Relaxed crystal structures

Ta2WAu (P4/nmm), relaxed in r2SCAN:
{"group": "P4/nmm", "origin": 2, "cell": {"a": 3.293, "c": 12.655}, "sites": [["Au", "2c", 0.25, 0.25, 0.0647], ["Ta", "2c", 0.25, 0.25, 0.8118], ["W", "2c", 0.25, 0.25, 0.3074], ["Ta", "2c", 0.25, 0.25, 0.5685]]}

Ta2BSb (Cmcm), relaxed in r2SCAN:
{"group": "Cmcm", "cell": {"a": 3.421, "b": 22.207, "c": 3.343}, "sites": [["Ta", "4c", 0, 0.0559, 0.25], ["Ta", "4c", 0, 0.3668, 0.25], ["B", "4c", 0, 0.4756, 0.25], ["Sb", "4c", 0, 0.1967, 0.25]]}

Ta2ReAu (P4/nmm), relaxed in r2SCAN:
{"group": "P4/nmm", "origin": 2, "cell": {"a": 3.196, "c": 26.549}, "sites": [["Au", "2c", 0.25, 0.25, 0.0333], ["Au", "2c", 0.25, 0.25, 0.9013], ["Ta", "2c", 0.25, 0.25, 0.1633], ["Re", "2c", 0.25, 0.25, 0.7777], ["Ta", "2c", 0.25, 0.25, 0.2816], ["Ta", "2c", 0.25, 0.25, 0.6516], ["Re", "2c", 0.25, 0.25, 0.4072], ["Ta", "2c", 0.25, 0.25, 0.5332]]}

Ta2ReAu (P4/mmm), relaxed in r2SCAN:
{"group": "P4/mmm", "cell": {"a": 3.196, "c": 33.216}, "sites": [["Au", "1a", 0, 0, 0], ["Au", "2h", 0.5, 0.5, 0.0529], ["Au", "2g", 0, 0, 0.1055], ["Ta", "2h", 0.5, 0.5, 0.1549], ["Ta", "2g", 0, 0, 0.2092], ["Re", "2h", 0.5, 0.5, 0.2559], ["Ta", "2g", 0, 0, 0.3046], ["Re", "2h", 0.5, 0.5, 0.3521], ["Ta", "2g", 0, 0, 0.3995], ["Ta", "2h", 0.5, 0.5, 0.4526], ["Re", "1b", 0, 0, 0.5]]}
